Relaxed structures: Pnma CaTiO3(010) on I41/amd TiO2(112)

1 cell of CaTiO3(010) on 1 of TiO2(112), with [001] along [1-10]; the film is strained by +0.3% and −0.2% in the plane and +0.1% along its normal. The learned potential PET-MAD placed the film on the substrate, for up to three pairs of terminations. DFT then relaxed up to 6 Å on each side of the interface, with the rest of the substrate held and the rest of the film rigid, and the same atoms of each slab alone.

The interface (10 Ca, 62 O and 26 Ti atoms), relaxed in r2SCAN+rVV10:
98
Lattice="5.3533 0 0 0 5.4594 0 0 0 50.4" pbc="T T F"
O 5.276 2.22 6.915
O 4.09 4.95 6.917
Ti 4.228 1.005 7.902
Ti 5.136 3.733 7.902
O 0.067 0.151 8.896
O 3.947 2.88 8.897
O 2.679 0.786 9.157
O 1.334 3.515 9.159
Ti 2.595 2.453 10.184
Ti 1.419 5.182 10.181
O 1.326 1.464 11.15
O 2.688 4.193 11.151
O 3.99 2.121 11.534
O 0.023 4.851 11.533
Ti 0 1.102 12.496
Ti 4.015 3.832 12.496
O 4.015 0.102 13.469
O 0 2.831 13.469
O 1.338 0.79 13.856
O 2.677 3.52 13.856
Ti 1.338 2.519 14.829
Ti 2.677 5.249 14.829
O 2.677 1.519 15.802
O 1.338 4.249 15.802
O 0 2.208 16.189
O 4.015 4.937 16.189
Ti 4.015 1.207 17.162
Ti 0 3.937 17.162
O 0 0.207 18.134
O 4.015 2.937 18.134
O 2.677 0.895 18.522
O 1.338 3.625 18.522
Ti 2.677 2.625 19.494
Ti 1.338 5.354 19.494
O 1.341 1.61 20.478
O 2.674 4.339 20.478
O 3.997 2.292 20.842
O 0.018 5.021 20.842
Ti 5.292 1.361 21.809
Ti 4.077 4.091 21.809
O 4.021 0.286 22.753
O 5.347 3.016 22.753
O 1.288 1.116 23.263
O 2.727 3.845 23.263
Ti 2.532 0.113 24.137
Ti 1.483 2.843 24.137
O 3.297 1.808 24.564
O 0.717 4.537 24.565
O 2.401 0.043 26.079
O 1.614 2.772 26.079
Ti 3.393 1.914 26.416
Ti 0.622 4.644 26.416
O 4.908 0.653 26.747
O 4.46 3.383 26.747
O 2.888 1.705 28.286
Ca 0.62 2.091 28.287
O 1.126 4.435 28.286
Ca 3.395 4.82 28.287
O 4.901 0.672 29.867
O 4.466 3.401 29.867
Ti 3.338 1.854 30.179
Ti 0.679 4.584 30.18
O 2.223 0.238 30.5
O 1.791 2.968 30.5
Ca 0.715 1.596 32.08
O 3.755 1.931 32.08
Ca 3.3 4.326 32.08
O 0.259 4.662 32.08
O 2.222 0.243 33.681
O 1.789 2.971 33.682
Ti 3.346 1.819 33.987
Ti 0.668 4.55 33.987
O 4.9 0.669 34.293
O 4.465 3.4 34.29
O 2.936 1.708 35.894
Ca 0.622 2.044 35.894
O 1.078 4.439 35.894
Ca 3.391 4.773 35.894
O 4.901 0.668 37.496
O 4.468 3.397 37.495
Ti 3.345 1.82 37.801
Ti 0.668 4.551 37.801
O 2.224 0.241 38.106
O 1.791 2.971 38.108
Ca 0.701 1.599 39.663
O 3.743 1.919 39.687
Ca 3.318 4.33 39.661
O 0.272 4.65 39.687
O 2.254 0.189 41.332
O 1.759 2.917 41.333
Ti 3.35 1.88 41.646
Ti 0.671 4.609 41.647
O 4.93 0.693 41.883
O 4.437 3.423 41.883
Ca 0.757 2.092 43.285
Ca 3.264 4.826 43.286
O 3.002 1.683 43.496
O 1.014 4.414 43.496

The strained slab of Pnma CaTiO3(010) alone (10 Ca, 30 O and 10 Ti atoms), relaxed in r2SCAN+rVV10:
50
Lattice="5.3533 0 0 0 5.4594 0 0 0 30.72" pbc="T T F"
O 2.179 0.269 6.673
O 1.838 2.998 6.671
Ti 3.245 1.919 7.027
Ti 0.77 4.648 7.028
O 4.817 0.528 7.201
O 4.553 3.257 7.2
Ca 0.575 2.007 8.691
Ca 3.439 4.736 8.689
O 2.91 1.749 8.833
O 1.105 4.478 8.833
O 4.895 0.7 10.411
O 4.473 3.43 10.41
Ti 3.357 1.753 10.751
Ti 0.653 4.483 10.751
O 2.217 0.281 11.066
O 1.799 3.011 11.066
Ca 0.715 1.598 12.627
O 3.754 1.932 12.626
Ca 3.299 4.327 12.627
O 0.259 4.663 12.627
O 2.222 0.244 14.227
O 1.788 2.972 14.229
Ti 3.345 1.82 14.533
Ti 0.668 4.551 14.533
O 4.899 0.67 14.839
O 4.465 3.401 14.837
O 2.935 1.71 16.44
Ca 0.621 2.045 16.441
O 1.077 4.44 16.44
Ca 3.39 4.774 16.44
O 4.9 0.669 18.042
O 4.468 3.399 18.042
Ti 3.344 1.821 18.347
Ti 0.667 4.552 18.348
O 2.224 0.242 18.653
O 1.79 2.972 18.654
Ca 0.7 1.6 20.209
O 3.743 1.921 20.234
Ca 3.317 4.332 20.208
O 0.271 4.652 20.233
O 2.253 0.19 21.878
O 1.758 2.919 21.879
Ti 3.349 1.881 22.192
Ti 0.67 4.61 22.193
O 4.929 0.695 22.43
O 4.437 3.424 22.429
Ca 0.756 2.093 23.831
Ca 3.264 4.827 23.833
O 3.002 1.685 24.042
O 1.013 4.415 24.043

The interface (10 Ca, 62 O and 26 Ti atoms), relaxed in r2SCAN+rVV10:
98
Lattice="5.3533 0 0 0 5.4594 0 0 0 50.4" pbc="T T F"
O 5.276 2.22 6.664
O 4.09 4.95 6.665
Ti 4.228 1.005 7.651
Ti 5.136 3.733 7.65
O 0.067 0.151 8.644
O 3.947 2.88 8.645
O 2.679 0.786 8.906
O 1.334 3.515 8.907
Ti 2.595 2.453 9.933
Ti 1.419 5.182 9.93
O 1.326 1.464 10.898
O 2.688 4.193 10.9
O 3.99 2.121 11.283
O 0.023 4.851 11.282
Ti 0 1.102 12.244
Ti 4.015 3.832 12.244
O 4.015 0.102 13.217
O 0 2.831 13.217
O 1.338 0.79 13.604
O 2.677 3.52 13.604
Ti 1.338 2.519 14.577
Ti 2.677 5.249 14.577
O 2.677 1.519 15.55
O 1.338 4.249 15.55
O 0 2.208 15.937
O 4.015 4.937 15.937
Ti 4.015 1.207 16.91
Ti 0 3.937 16.91
O 0 0.207 17.883
O 4.015 2.937 17.883
O 2.677 0.895 18.27
O 1.338 3.625 18.27
Ti 2.677 2.625 19.243
Ti 1.338 5.354 19.243
O 1.297 1.624 20.163
O 2.669 4.364 20.234
O 4.005 2.319 20.613
O 0.004 5.005 20.616
Ti 4.026 4.023 21.519
Ti 0.038 1.24 21.643
O 5.257 2.963 22.64
O 4.117 0.252 22.687
O 1.457 1.001 22.766
O 2.754 3.688 22.923
Ti 1.407 2.815 23.709
Ti 2.754 0.012 24.09
O 1.375 4.331 24.828
O 2.098 1.626 24.998
O 3.725 5.196 25.595
Ca 0.421 0.334 26.298
Ca 3.001 3.14 26.418
O 5.217 2.595 26.455
O 1.514 4.411 27.892
O 1.942 1.652 27.969
Ti 0.307 2.808 28.143
Ti 2.968 0.116 28.411
O 4.13 4.001 28.529
O 4.542 1.189 28.593
O 2.552 0.173 30.183
Ca 3.038 2.625 30.174
O 0.728 2.927 30.209
Ca 0.244 5.28 30.186
O 4.552 1.237 31.785
O 4.118 3.965 31.787
Ti 2.998 0.084 32.092
Ti 0.322 2.813 32.091
O 1.876 1.663 32.397
O 1.441 4.394 32.395
Ca 0.367 0.308 33.999
O 5.265 2.702 33.998
Ca 2.951 3.038 33.999
O 3.407 5.433 33.998
O 1.877 1.662 35.6
O 1.444 4.391 35.6
Ti 2.997 0.085 35.906
Ti 0.321 2.814 35.906
O 4.554 1.235 36.211
O 4.12 3.965 36.212
O 2.589 0.196 37.813
Ca 3.044 2.59 37.813
O 0.731 2.925 37.812
Ca 0.276 5.32 37.812
O 4.546 1.274 39.373
O 4.127 4.003 39.374
Ti 2.982 0.017 39.679
Ti 0.336 2.745 39.677
O 1.873 1.692 40.019
O 1.448 4.422 40.019
O 3.432 0 41.598
O 5.243 2.732 41.598
Ca 0.416 0.272 41.738
Ca 2.905 3.002 41.735
O 1.803 1.523 43.235
O 1.524 4.252 43.237
Ti 3.102 0.182 43.402
Ti 0.22 2.912 43.402
O 4.518 1.254 43.761
O 4.163 3.984 43.76

The strained slab of Pnma CaTiO3(010) alone (10 Ca, 30 O and 10 Ti atoms), relaxed in r2SCAN+rVV10:
50
Lattice="5.3533 0 0 0 5.4594 0 0 0 30.72" pbc="T T F"
O 5.325 2.664 6.673
O 3.349 5.394 6.673
Ca 0.237 0.352 6.883
Ca 3.084 3.082 6.883
O 1.914 1.686 8.287
O 1.406 4.415 8.287
Ti 2.997 0.133 8.527
Ti 0.324 2.863 8.527
O 4.588 1.166 8.844
O 4.086 3.896 8.844
O 2.599 0.172 10.477
Ca 3.033 2.573 10.515
O 0.721 2.9 10.477
Ca 0.288 5.303 10.516
O 4.552 1.224 12.067
O 4.119 3.952 12.068
Ti 2.999 0.071 12.373
Ti 0.323 2.8 12.373
O 1.877 1.65 12.679
O 1.442 4.381 12.676
Ca 0.368 0.295 14.28
O 5.266 2.69 14.28
Ca 2.952 3.025 14.28
O 3.408 5.42 14.28
O 1.877 1.649 15.882
O 1.445 4.379 15.882
Ti 2.998 0.072 16.187
Ti 0.322 2.801 16.187
O 4.554 1.222 16.492
O 4.121 3.952 16.494
O 2.589 0.183 18.094
Ca 3.045 2.578 18.094
O 0.732 2.912 18.094
Ca 0.277 5.307 18.094
O 4.547 1.261 19.654
O 4.128 3.99 19.656
Ti 2.983 0.004 19.961
Ti 0.337 2.732 19.959
O 1.874 1.679 20.301
O 1.448 4.409 20.301
O 5.244 2.719 21.88
O 3.433 5.447 21.879
Ca 0.417 0.259 22.019
Ca 2.906 2.989 22.017
O 1.804 1.51 23.517
O 1.524 4.24 23.518
Ti 3.102 0.169 23.684
Ti 0.221 2.899 23.684
O 4.519 1.241 24.042
O 4.164 3.971 24.042
